Relaxed structures from a DFT study of Ag on Al's site in AlN (P63mc)

They can include metastable forms and reference structures, such as a clean host or a free molecule. Learned potentials proposed many of the starting structures, and made any amorphous part.

A periodic cell (AgAl149N150, charge -2), relaxed in r2SCAN:
300
Lattice="15.5355 0 0 -7.7677 13.4541 0 0 0 14.9367" pbc="T T T"
Al -0.006 1.791 -0.001
Al 3.106 1.797 0.003
Al 6.218 1.791 -0.001
Al -1.546 4.492 0.005
Al 1.555 4.483 0.003
Al 4.657 4.483 0.003
Al 7.758 4.492 0.005
Al -3.107 7.175 0
Al -0.004 7.164 0.005
Al 3.106 7.181 -0.001
Al 6.215 7.164 0.005
Al 9.318 7.175 0
Al -4.662 9.869 0
Al -6.205 12.561 0.005
Al -3.119 12.561 0.005
Ag 3.105 12.556 0.126
N 0 1.795 1.904
N 3.106 1.797 1.905
N 6.212 1.795 1.904
N 9.315 1.804 1.91
N 12.432 1.804 1.91
N -1.548 4.49 1.907
N 1.555 4.484 1.904
N 4.657 4.484 1.904
N 7.759 4.49 1.907
N 10.873 4.487 1.902
N -3.108 7.175 1.903
N -0.002 7.167 1.908
N 3.106 7.174 1.904
N 6.213 7.167 1.908
N 9.319 7.175 1.903
N -4.662 9.867 1.903
N -1.557 9.865 1.902
N 1.546 9.857 1.91
N 4.666 9.857 1.91
N 7.768 9.865 1.902
N -6.208 12.561 1.908
N -3.116 12.561 1.908
N -0.013 12.556 1.91
N 6.224 12.556 1.91
N 3.106 12.558 2.367
Al 1.551 0.898 2.49
Al 4.661 0.898 2.49
Al 7.776 0.892 2.488
Al 10.873 0.914 2.527
Al 13.971 0.892 2.488
Al -0.001 3.586 2.49
Al 3.106 3.588 2.492
Al 6.213 3.586 2.49
Al 9.317 3.588 2.487
Al 12.429 3.588 2.487
Al -1.554 6.278 2.493
Al 1.554 6.28 2.49
Al 4.658 6.28 2.49
Al 7.766 6.279 2.493
Al 10.873 6.277 2.486
Al -3.107 8.97 2.486
Al 0 8.967 2.487
Al 3.106 8.981 2.488
Al 6.212 8.967 2.487
Al 9.318 8.97 2.486
Al -4.662 11.661 2.493
Al -1.557 11.662 2.487
Al 1.538 11.652 2.527
Al 4.674 11.652 2.527
Al 7.768 11.662 2.487
N 1.555 0.899 4.392
N 4.656 0.899 4.392
N 7.763 0.899 4.396
N 13.984 0.899 4.396
N 10.873 0.965 4.442
N 0.001 3.59 4.392
N 3.106 3.588 4.393
N 6.21 3.59 4.392
N 9.313 3.603 4.392
N 12.433 3.603 4.392
N -1.557 6.28 4.393
N 1.552 6.276 4.392
N 4.659 6.276 4.392
N 7.768 6.28 4.393
N 10.873 6.282 4.39
N -3.111 8.968 4.39
N -0.011 8.957 4.392
N 3.106 8.966 4.396
N 6.222 8.957 4.392
N 9.323 8.968 4.39
N 1.493 11.626 4.442
N 4.718 11.626 4.442
N -4.662 11.658 4.393
N -1.571 11.659 4.392
N 7.782 11.659 4.392
Al 3.106 12.557 4.839
Al -0.001 1.794 4.977
Al 3.106 1.794 4.981
Al 6.213 1.794 4.977
Al 9.314 1.809 4.99
Al 12.433 1.809 4.99
Al -1.553 4.488 4.979
Al 1.553 4.485 4.981
Al 4.659 4.485 4.981
Al 7.764 4.488 4.979
Al 10.873 4.486 4.975
Al -3.109 7.176 4.979
Al -0.003 7.172 4.979
Al 3.106 7.176 4.977
Al 6.215 7.172 4.979
Al 9.321 7.176 4.979
Al -4.662 9.865 4.979
Al -1.556 9.866 4.975
Al 1.542 9.854 4.989
Al 4.669 9.854 4.99
Al 7.768 9.866 4.975
Al -6.212 12.557 4.979
Al -3.112 12.557 4.979
Al -0.017 12.555 4.99
Al 6.229 12.555 4.989
N 3.106 12.557 6.819
N 0.006 1.798 6.876
N 3.106 1.795 6.881
N 6.205 1.798 6.875
N 9.308 1.804 6.885
N 12.439 1.804 6.885
N -1.552 4.488 6.879
N 1.553 4.484 6.88
N 4.658 4.484 6.881
N 7.763 4.488 6.879
N 10.873 4.489 6.876
N -3.109 7.176 6.881
N -0.002 7.171 6.879
N 3.106 7.167 6.875
N 6.214 7.171 6.879
N 9.321 7.176 6.881
N -4.662 9.866 6.881
N -1.558 9.865 6.876
N 1.549 9.851 6.885
N 4.662 9.851 6.885
N 7.77 9.865 6.876
N -6.211 12.559 6.879
N -3.113 12.559 6.879
N -0.016 12.562 6.885
N 6.228 12.562 6.885
Al 10.873 0.885 7.43
Al 1.562 11.666 7.43
Al 4.649 11.666 7.43
Al 1.552 0.897 7.47
Al 4.659 0.897 7.47
Al 7.761 0.9 7.464
Al 13.986 0.9 7.464
Al -0.001 3.588 7.47
Al 3.106 3.588 7.471
Al 6.213 3.588 7.47
Al 9.32 3.591 7.469
Al 12.427 3.591 7.469
Al -1.555 6.279 7.471
Al 1.552 6.278 7.47
Al 4.659 6.278 7.47
Al 7.766 6.279 7.472
Al 10.873 6.278 7.472
Al -3.108 8.97 7.472
Al -0.004 8.968 7.469
Al 3.106 8.963 7.464
Al 6.216 8.968 7.469
Al 9.319 8.97 7.472
Al -4.662 11.661 7.471
Al -1.558 11.659 7.469
Al 7.769 11.659 7.469
N 10.873 0.897 9.336
N 1.552 11.66 9.336
N 4.659 11.66 9.336
N 1.554 0.897 9.368
N 4.658 0.897 9.368
N 7.758 0.902 9.351
N 13.989 0.902 9.351
N 0 3.589 9.368
N 3.106 3.588 9.37
N 6.212 3.589 9.368
N 9.32 3.596 9.362
N 12.427 3.596 9.362
N -1.556 6.279 9.37
N 1.552 6.277 9.368
N 4.66 6.277 9.368
N 7.767 6.279 9.37
N 10.873 6.28 9.372
N -3.109 8.969 9.372
N -0.009 8.966 9.362
N 3.106 8.96 9.351
N 6.22 8.966 9.362
N 9.321 8.969 9.372
N -4.662 11.66 9.37
N -1.562 11.656 9.362
N 7.773 11.656 9.362
Al 9.32 1.791 9.938
Al 12.427 1.791 9.938
Al 1.555 9.868 9.938
Al 4.657 9.868 9.938
Al 0.001 12.559 9.938
Al 3.106 12.557 9.945
Al 6.211 12.559 9.938
Al -0.004 1.793 9.961
Al 3.106 1.793 9.962
Al 6.215 1.793 9.961
Al -1.557 4.484 9.962
Al 1.551 4.486 9.961
Al 4.66 4.486 9.962
Al 7.768 4.484 9.962
Al 10.873 4.482 9.965
Al -3.108 7.175 9.964
Al -0.001 7.178 9.962
Al 3.106 7.178 9.961
Al 6.213 7.178 9.962
Al 9.32 7.176 9.964
Al -4.662 9.867 9.964
Al -1.552 9.868 9.965
Al 7.764 9.868 9.965
Al -6.218 12.556 9.962
Al -3.106 12.556 9.962
N 9.303 1.8 11.818
N 12.444 1.8 11.818
N 1.555 9.848 11.817
N 4.656 9.849 11.818
N -0.016 12.569 11.818
N 3.106 12.557 11.832
N 6.227 12.569 11.818
N 0.004 1.797 11.857
N 3.106 1.795 11.859
N 6.207 1.797 11.857
N -1.553 4.486 11.857
N 1.553 4.485 11.859
N 4.659 4.485 11.859
N 7.764 4.486 11.857
N 10.873 4.482 11.863
N -3.109 7.176 11.862
N -0.002 7.173 11.857
N 3.106 7.169 11.857
N 6.213 7.173 11.857
N 9.32 7.176 11.862
N -4.662 9.866 11.862
N -1.553 9.868 11.863
N 7.764 9.868 11.863
N -6.213 12.558 11.857
N -3.111 12.558 11.857
Al 7.774 0.893 12.44
Al 10.873 0.909 12.444
Al 13.973 0.893 12.44
Al 3.106 3.588 12.449
Al 3.106 8.979 12.44
Al 1.542 11.654 12.444
Al 4.67 11.654 12.444
Al 1.55 0.896 12.451
Al 4.661 0.896 12.451
Al -0.003 3.587 12.451
Al 6.215 3.587 12.451
Al 9.319 3.574 12.458
Al 12.428 3.574 12.458
Al -1.553 6.277 12.453
Al 1.552 6.281 12.451
Al 4.659 6.281 12.451
Al 7.764 6.278 12.453
Al 10.873 6.274 12.455
Al -3.104 8.972 12.455
Al 0.011 8.976 12.458
Al 6.2 8.976 12.458
Al 9.316 8.972 12.455
Al -4.662 11.663 12.453
Al -1.543 11.668 12.458
Al 7.755 11.668 12.458
N 10.873 1.187 14.239
N 1.3 11.515 14.238
N 4.911 11.515 14.238
N 7.757 0.903 14.342
N 13.99 0.903 14.341
N 3.106 3.588 14.349
N 3.106 8.959 14.341
N 1.558 0.903 14.351
N 4.653 0.903 14.351
N 0.007 3.59 14.351
N 6.205 3.59 14.351
N 9.29 3.626 14.353
N 12.457 3.626 14.353
N -1.554 6.278 14.351
N 1.554 6.271 14.351
N 4.657 6.271 14.351
N 7.765 6.278 14.351
N 10.873 6.281 14.352
N -0.019 8.925 14.353
N 6.231 8.925 14.353
N -3.111 8.968 14.352
N 9.322 8.968 14.352
N -4.662 11.662 14.351
N -1.603 11.667 14.353
N 7.814 11.667 14.353
Al 9.327 1.804 14.931
Al 12.42 1.804 14.931
Al 10.873 4.474 14.93
Al -1.545 9.872 14.93
Al 1.54 9.868 14.931
Al 4.672 9.868 14.931
Al 7.757 9.872 14.93
Al -0.007 12.546 14.931
Al 6.218 12.546 14.931
